Relaxed crystal structures

NO3Cl (P21), relaxed in rev-vdW-DF2:
{"group": "P2_1", "cell": {"a": 3.789, "b": 8.752, "c": 5.142, "beta": 95.57}, "sites": [["Cl", "2a", 0.8336, 0.155, 0.8757], ["N", "2a", 0.1792, 0.0411, 0.3146], ["O", "2a", -0.0985, 0.0038, 0.076], ["O", "2a", 0.2832, 0.1696, 0.3324], ["O", "2a", 0.2358, 0.9271, 0.442]]}

Cl2O4 (P21), relaxed in rev-vdW-DF2:
{"group": "P2_1", "cell": {"a": 4.883, "b": 7.898, "c": 5.731, "beta": 107.59}, "sites": [["Cl", "2a", 0.8867, 0.15, 0.8356], ["Cl", "2a", 0.379, 0.0652, 0.2433], ["O", "2a", 0.1749, 0.0223, -0.0695], ["O", "2a", 0.5619, 0.9188, 0.2788], ["O", "2a", 0.5178, 0.2246, 0.238], ["O", "2a", 0.1748, 0.0668, 0.3782]]}

NO3Cl (P21), relaxed in rev-vdW-DF2:
{"group": "P2_1", "cell": {"a": 4.122, "b": 7.184, "c": 6.752, "beta": 123.57}, "sites": [["Cl", "2a", 1.0172, 0.188, 0.0631], ["N", "2a", 0.1384, -0.0663, 0.3953], ["O", "2a", 0.8533, -0.0029, 0.1262], ["O", "2a", 0.4368, 0.0173, 0.5097], ["O", "2a", -0.0097, 0.8075, 0.4326]]}

POCl3 (Cmc21), relaxed in rev-vdW-DF2:
{"group": "Cmc2_1", "cell": {"a": 10.382, "b": 5.75, "c": 8.915}, "sites": [["P", "4a", 0, 0.3844, 0], ["Cl", "4a", 0, 0.166, 0.176], ["O", "4a", 0, 0.2658, 0.8538], ["Cl", "8b", 0.1529, 0.5941, 0.0333]]}

AsOCl3 (Cmc21), relaxed in rev-vdW-DF2:
{"group": "Cmc2_1", "cell": {"a": 10.68, "b": 5.795, "c": 9.081}, "sites": [["As", "4a", 0, 0.3957, 0], ["Cl", "4a", 0, 0.1634, 0.1843], ["O", "4a", 0, 0.2672, 0.8419], ["Cl", "8b", 0.1587, 0.6188, 0.0353]]}

NO3Cl (Pc), relaxed in rev-vdW-DF2:
{"group": "Pc", "cell": {"a": 4.76, "b": 6.98, "c": 7.356, "beta": 133.2}, "sites": [["Cl", "2a", 0.048, -0.058, 0.829], ["N", "2a", 0.3473, 0.3249, 0.2293], ["O", "2a", 0.001, 0.1771, 0.1103], ["O", "2a", 0.2835, 0.4086, 0.0627], ["O", "2a", 0.5965, 0.3253, 0.4507]]}

SO3Cl2 (P21), relaxed in rev-vdW-DF2:
{"group": "P2_1", "cell": {"a": 5.314, "b": 8.176, "c": 5.986, "beta": 112.66}, "sites": [["Cl", "2a", 0.8324, 0.15, 0.8464], ["Cl", "2a", 0.1288, 0.0578, 0.4368], ["S", "2a", 0.3291, 0.0479, 0.2086], ["O", "2a", 0.0843, 0.0012, 0.9528], ["O", "2a", 0.4941, 0.9016, 0.2598], ["O", "2a", 0.4403, 0.2064, 0.2018]]}

SO3Cl2 (P21), relaxed in rev-vdW-DF2:
{"group": "P2_1", "cell": {"a": 5.421, "b": 7.095, "c": 6.46, "beta": 100.62}, "sites": [["Cl", "2a", 0.0283, 0.191, 0.9873], ["Cl", "2a", -0.0108, -0.0201, 0.512], ["S", "2a", 0.314, -0.0038, 0.7265], ["O", "2a", 0.207, -0.0051, 0.9499], ["O", "2a", 0.4418, 0.8189, 0.7355], ["O", "2a", 0.4305, 0.1736, 0.7004]]}

(SO2)(Cl2) (P2/c), relaxed in rev-vdW-DF2:
{"group": "P2/c", "cell": {"a": 4.748, "b": 3.908, "c": 12.645, "beta": 110.57}, "sites": [["S", "2f", 0.5, 0.7434, 0.25], ["O", "4g", 0.6359, 0.5449, 0.1825], ["Cl", "4g", 0.8979, 0.8935, 0.0503]]}

AsOCl3 (P21/m), relaxed in rev-vdW-DF2:
{"group": "P2_1/m", "cell": {"a": 5.868, "b": 6.729, "c": 8.018, "beta": 110.44}, "sites": [["As", "2e", 0.9449, 0.25, 0.8188], ["Cl", "2e", 0.3313, 0.25, 0.8797], ["O", "2e", 0.8572, 0.25, -0.0106], ["Cl", "4f", 0.8115, 0.0026, 0.641]]}

NO3Cl (Cmc21), relaxed in rev-vdW-DF2:
{"group": "Cmc2_1", "cell": {"a": 5.696, "b": 4.859, "c": 11.799}, "sites": [["N", "4a", 0, 0.0869, 0], ["Cl", "4a", 0, 0.0622, 0.2259], ["O", "4a", 0, 0.1579, 0.5099], ["O", "4a", 0, 0.2385, 0.9188], ["O", "4a", 0, 0.2598, 0.108]]}

NO3Cl (P21), relaxed in r2SCAN+D4:
{"group": "P2_1", "cell": {"a": 4.115, "b": 7.157, "c": 6.626, "beta": 122.55}, "sites": [["Cl", "2a", 0.0195, 0.184, 0.068], ["N", "2a", 0.1424, 0.9299, 0.3989], ["O", "2a", 0.8611, 0.9951, 0.1369], ["O", "2a", 0.4364, 0.0121, 0.511], ["O", "2a", 0.9993, 0.8025, 0.4376]]}
